Relaxed surfaces of OC2Zr6Pb3 (P63/mcm)

Miller indices refer to the conventional cell with roughly a = 5.8 Å, c = 14.7 Å. A slab's termination, or an adsorbate's site, needn't be the most stable one. Unless it was free, the lattice is the bulk crystal's, which may come from another functional.

A (0001) slab (4 C, 2 O, 6 Pb and 12 Zr atoms), relaxed in r2SCAN with the first 9 atoms held:
24
Lattice="5.8536 0 0 -2.9268 5.0693 0 0 0 27.3813" pbc="T T F"
O 0 0 11.213
C 2.927 1.69 11.213
C 0 3.38 11.213
Zr 3.875 0 12.455
Zr 0.989 1.714 12.455
Zr -1.937 3.356 12.455
Pb 1.956 0 14.926
Pb -0.978 1.694 14.926
Pb 1.949 3.376 14.926
Pb 3.905 0 7.314
Pb 0.974 1.688 7.314
Pb -1.952 3.382 7.314
Zr 1.978 0 9.984
Zr -0.989 1.713 9.984
Zr 1.938 3.356 9.984
Zr 3.884 0 17.394
Zr 0.985 1.705 17.394
Zr -1.942 3.364 17.394
O 0 0 18.611
C 2.927 1.69 18.635
C 0 3.38 18.635
Zr 1.983 0 19.853
Zr -0.992 1.718 19.853
Zr 1.935 3.352 19.853

A (10-12) slab (12 C, 6 O, 18 Pb and 36 Zr atoms), relaxed in r2SCAN:
72
Lattice="5.8536 0 0 0 17.9834 0 0 0 27.5607" pbc="T T F"
O 5.617 6.018 7.817
Pb 3.888 1.191 7.934
Pb 4.934 10.197 7.948
Zr 4.849 4.14 8.348
Zr 3.917 13.128 8.351
Zr 4.764 16.074 8.414
Zr 4.014 7.091 8.479
C 3.004 5.172 8.936
C 5.773 14.2 8.922
Pb 1.914 9.37 9.131
Pb 1.051 0.319 9.158
Zr 1.066 6.146 9.537
Zr 0.859 12.222 9.646
Zr 1.85 15.139 9.607
Zr 2.059 3.202 9.666
C 0.078 4.214 10.304
C 2.853 13.201 10.327
Pb 4.983 8.343 10.922
Pb 3.869 17.315 10.917
Zr 4.994 2.228 10.982
Zr 3.802 11.231 10.968
Zr 4.009 5.251 11.096
Zr 4.776 14.256 11.063
O 2.98 3.238 11.706
O 5.809 12.255 11.71
Pb 2.015 7.341 12.286
Pb 0.947 16.325 12.318
Zr 1.943 1.27 12.393
Zr 0.99 4.311 12.408
Zr 0.998 10.267 12.393
Zr 1.939 13.294 12.403
C 0.02 2.319 13.099
C 2.923 11.313 13.096
Zr 4.862 0.353 13.748
Zr 3.93 9.343 13.738
Zr 3.93 3.342 13.823
Pb 4.954 6.343 13.78
Zr 4.862 12.332 13.813
Pb 3.854 15.334 13.78
C 2.923 1.372 14.465
C 0.02 10.366 14.462
Zr 0.998 2.418 15.167
Zr 0.99 8.374 15.152
Zr 1.943 11.416 15.168
Pb 0.947 14.344 15.242
Zr 1.939 17.375 15.158
Pb 2.015 5.344 15.274
O 5.809 0.43 15.851
O 2.98 9.447 15.855
Zr 4.009 7.434 16.465
Zr 4.776 16.413 16.498
Zr 3.802 1.454 16.593
Pb 4.983 4.342 16.638
Zr 4.994 10.458 16.578
Pb 3.869 13.353 16.644
C 2.853 17.467 17.233
C 0.078 8.471 17.257
Zr 0.859 0.463 17.915
Zr 2.059 9.483 17.894
Zr 1.066 6.539 18.024
Zr 1.85 15.529 17.954
Pb 1.914 3.316 18.43
Pb 1.051 12.366 18.403
C 3.004 7.513 18.624
C 5.773 16.468 18.639
Zr 4.014 5.594 19.082
Zr 4.764 14.594 19.147
Zr 4.849 8.545 19.213
Zr 3.917 17.54 19.21
Pb 4.934 2.488 19.613
Pb 3.888 11.494 19.627
O 5.617 6.667 19.744

A (11-22) slab (16 C, 8 O, 24 Pb and 48 Zr atoms), relaxed in r2SCAN:
96
Lattice="10.1387 0 0 0 15.9647 0 0 0 25.8631" pbc="T T F"
Zr 5.069 6.046 7.674
Zr 3.576 8.658 7.708
Zr 6.563 8.658 7.708
Pb 5.069 3.01 8.123
Pb 1.714 3.016 8.389
Pb 8.425 3.016 8.389
Zr 0 0.387 8.634
Zr 3.374 0.39 8.716
Zr 6.765 0.39 8.716
C 3.406 6.855 8.887
C 6.733 6.855 8.887
Pb 1.653 10.782 8.932
Pb 8.486 10.782 8.932
Pb 5.069 10.912 8.937
C 1.688 14.888 8.886
O 5.069 14.871 8.937
C 8.45 14.888 8.886
O 0 6.888 9.193
Zr 0 13.412 9.364
Zr 3.35 13.419 9.398
Zr 6.789 13.419 9.398
Zr 1.704 7.644 10.112
Zr 8.435 7.644 10.112
Zr 0 5.03 10.168
Zr 3.368 5.025 10.162
Zr 6.77 5.025 10.162
Zr 5.069 7.766 10.279
Pb 0 2.052 11.207
Pb 3.38 2.063 11.221
Pb 6.759 2.063 11.221
Zr 1.708 15.367 11.221
Zr 8.431 15.367 11.221
Zr 5.069 15.358 11.259
C 1.683 5.806 11.52
C 8.456 5.806 11.52
O 5.069 5.773 11.588
O 0 13.788 11.588
C 3.377 13.816 11.613
C 6.762 13.816 11.613
Pb 0 9.675 11.808
Pb 3.355 9.706 11.838
Pb 6.784 9.706 11.838
Zr 1.714 12.29 12.02
Zr 5.069 12.288 11.986
Zr 8.425 12.29 12.02
Zr 0 6.629 12.862
Zr 3.363 6.61 12.898
Zr 6.776 6.61 12.898
Zr 1.706 3.989 12.965
Zr 5.069 3.97 13.001
Zr 8.432 3.989 12.965
Zr 3.356 14.274 13.843
Zr 6.783 14.274 13.843
Zr 0 14.276 13.877
Pb 1.714 0.893 14.025
Pb 8.424 0.893 14.025
Pb 5.069 0.924 14.055
C 1.693 12.748 14.25
C 8.446 12.748 14.25
O 0 4.827 14.275
C 3.386 4.794 14.343
C 6.752 4.794 14.343
O 5.069 12.776 14.275
Pb 1.689 8.536 14.642
Pb 8.449 8.536 14.642
Zr 0 11.205 14.604
Zr 3.361 11.197 14.642
Zr 6.777 11.197 14.642
Pb 5.069 8.547 14.656
Zr 0 2.834 15.584
Zr 1.701 5.574 15.701
Zr 5.069 5.569 15.696
Zr 8.438 5.574 15.701
Zr 3.366 2.956 15.751
Zr 6.773 2.956 15.751
Zr 1.72 13.145 16.465
Zr 8.419 13.145 16.465
Zr 5.069 13.152 16.499
O 5.069 3.711 16.67
O 0 11.693 16.926
Pb 0 15.652 16.926
Pb 3.416 15.782 16.931
Pb 6.722 15.782 16.931
C 1.664 3.744 16.976
C 8.475 3.744 16.976
C 3.381 11.676 16.977
C 6.758 11.676 16.977
Zr 1.695 10.209 17.147
Zr 8.443 10.209 17.147
Zr 5.069 10.212 17.23
Pb 3.356 7.583 17.474
Pb 6.783 7.583 17.474
Pb 0 7.589 17.74
Zr 1.494 1.941 18.155
Zr 8.645 1.941 18.155
Zr 0 4.553 18.189

A (10-10) slab (12 C, 6 O, 18 Pb and 36 Zr atoms), relaxed in r2SCAN with the first 24 atoms held:
72
Lattice="5.8536 0 0 0 14.8529 0 0 0 28.5182" pbc="T T F"
C 0 0 12.569
Zr 1.937 1.242 12.593
Pb 3.905 3.713 12.573
Zr 1.937 6.185 12.593
C 0 7.426 12.569
Zr 3.916 8.668 12.593
Pb 1.949 11.14 12.573
Zr 3.916 13.611 12.593
Zr 4.864 1.242 14.235
Zr 4.864 6.185 14.235
Zr 0.989 8.668 14.235
Zr 0.989 13.611 14.235
C 2.927 0 14.259
Pb 0.978 3.713 14.255
C 2.927 7.426 14.259
Pb 4.876 11.14 14.255
O 0 0 15.949
Zr 1.979 1.242 15.949
Pb 3.898 3.713 15.949
Zr 1.979 6.185 15.949
O 0 7.426 15.949
Zr 3.875 8.668 15.949
Pb 1.956 11.14 15.949
Zr 3.875 13.611 15.949
Pb 0.781 3.713 7.366
Pb 5.072 11.14 7.366
Zr 4.775 1.147 7.591
Zr 4.775 6.279 7.591
Zr 1.078 8.573 7.591
Zr 1.078 13.706 7.591
C 2.927 0 7.718
C 2.927 7.426 7.718
Pb 3.796 3.713 8.898
Pb 2.058 11.14 8.898
C 0 0 9.192
Zr 1.915 1.285 9.165
Zr 1.915 6.142 9.165
C 0 7.426 9.192
Zr 3.938 8.711 9.165
Zr 3.938 13.568 9.165
Pb 0.864 3.713 10.817
Pb 4.99 11.14 10.817
O 2.927 0 10.893
Zr 4.875 1.222 10.882
Zr 4.875 6.205 10.882
O 2.927 7.426 10.893
Zr 0.978 8.648 10.882
Zr 0.978 13.631 10.882
C 2.927 0 17.625
C 2.927 7.426 17.625
Zr 4.846 1.242 17.658
Pb 0.894 3.713 17.709
Zr 4.846 6.185 17.658
Zr 1.008 8.668 17.658
Pb 4.959 11.14 17.709
Zr 1.008 13.611 17.658
C 0 0 19.287
Zr 1.937 1.282 19.294
Zr 1.937 6.144 19.294
C 0 7.426 19.287
Zr 3.917 8.709 19.294
Zr 3.917 13.571 19.294
Pb 3.818 3.713 19.577
Pb 2.035 11.14 19.577
O 2.927 0 20.822
O 2.927 7.426 20.822
Zr 4.777 1.107 20.874
Zr 4.777 6.319 20.874
Zr 1.077 8.534 20.874
Zr 1.077 13.746 20.874
Pb 0.717 3.713 21.181
Pb 5.137 11.14 21.181
